Relaxed surfaces of AgHg2AlTe4 (I-42m)

Miller indices refer to the conventional cell with roughly a = 6.4 Å, c = 12.5 Å. A slab's termination, or an adsorbate's site, needn't be the most stable one. Unless it was free, the lattice is the bulk crystal's, which may come from another functional.

A (001) slab with Hg2Te4 beyond the crystal's formula (Ag4Al4Hg10Te20), relaxed in r2SCAN+rVV10:
38
Lattice="6.434 0 0 0 12.8679 0 0 0 30.2706" pbc="T T F"
Te 0.937 1.006 7.39
Te 5.516 11.817 7.391
Hg 3.227 12.841 8.736
Hg 0.317 2.721 9.621
Hg 6.127 10.127 9.647
Te 1.857 4.855 10.29
Te 4.557 8.018 10.309
Te 4.538 1.56 10.738
Te 1.903 11.295 10.757
Ag 6.432 6.439 11.689
Al 3.115 3.375 12.041
Ag 0.007 0.006 12.103
Al 3.317 9.489 12.081
Te 4.824 4.83 13.395
Te 1.565 8.06 13.419
Te 1.608 1.799 13.523
Te 4.861 11.067 13.535
Hg 3.315 0.063 14.923
Hg 3.101 6.355 15.018
Hg 6.318 3.296 15.253
Hg 0.098 9.588 15.348
Te 4.825 7.852 16.747
Te 1.644 11.452 16.736
Te 4.782 1.591 16.851
Te 1.607 4.821 16.876
Al 0.1 0.162 18.189
Al 6.332 6.276 18.23
Ag 3.224 9.645 18.168
Ag 3.215 3.212 18.582
Te 1.321 8.091 19.533
Te 5.12 11.224 19.513
Te 1.34 1.633 19.961
Te 5.074 4.796 19.981
Hg 3.534 6.93 20.65
Hg 2.91 12.392 20.623
Hg 0.01 9.678 21.534
Te 4.154 8.645 22.88
Te 2.299 10.702 22.88

A (001) slab with Hg2Te4 beyond the crystal's formula (AgAlHg4Te8), relaxed in r2SCAN+rVV10:
14
Lattice="6.434 0 0 0 6.434 0 0 0 24.0063" pbc="T T F"
Te 5.448 0.986 7.244
Te 0.986 5.448 7.244
Hg 3.217 0 8.827
Hg 0 3.217 8.827
Te 1.692 1.692 10.535
Te 4.742 4.742 10.535
Ag 0 0 12.003
Al 3.217 3.217 12.003
Te 4.742 1.692 13.471
Te 1.692 4.742 13.471
Hg 3.217 0 15.179
Hg 0 3.217 15.179
Te 0.986 0.986 16.763
Te 5.448 5.448 16.763

A (001) slab with Ag2Hg2Te4 beyond the crystal's formula (Ag6Al4Hg10Te20), relaxed in r2SCAN+rVV10:
40
Lattice="6.434 0 0 0 12.8679 0 0 0 33.1931" pbc="T T F"
Ag 6.424 0.018 8.749
Te 1.727 2.014 8.711
Te 4.709 10.871 8.692
Hg 3.182 12.844 9.777
Hg 0.496 2.889 11.046
Hg 5.928 9.987 11.025
Te 1.726 5.202 11.911
Te 4.713 7.671 11.901
Te 4.801 1.452 12.089
Te 1.632 11.404 12.083
Ag 3.138 3.328 13.368
Al 0 6.44 13.432
Ag 3.301 9.536 13.37
Al 0.001 12.862 13.552
Te 1.541 1.622 14.946
Te 4.928 4.832 14.918
Te 1.5 8.05 14.926
Te 4.909 11.227 14.955
Hg 3.229 6.453 16.436
Hg 3.214 12.85 16.48
Hg 6.431 3.235 16.713
Hg 0.012 9.632 16.757
Te 4.758 1.595 18.247
Te 1.692 4.858 18.239
Te 4.717 8.035 18.268
Te 1.711 11.253 18.275
Al 3.218 3.223 19.641
Ag 0.084 6.549 19.823
Al 3.217 9.645 19.761
Ag 6.355 12.757 19.825
Te 1.584 1.765 21.104
Te 4.849 4.681 21.11
Te 1.496 8.414 21.292
Te 4.943 10.883 21.283
Hg 3.713 0.328 22.147
Hg 2.711 6.098 22.168
Hg 6.399 3.241 23.416
Ag 3.207 3.199 24.444
Te 4.944 1.203 24.482
Te 1.492 5.214 24.502
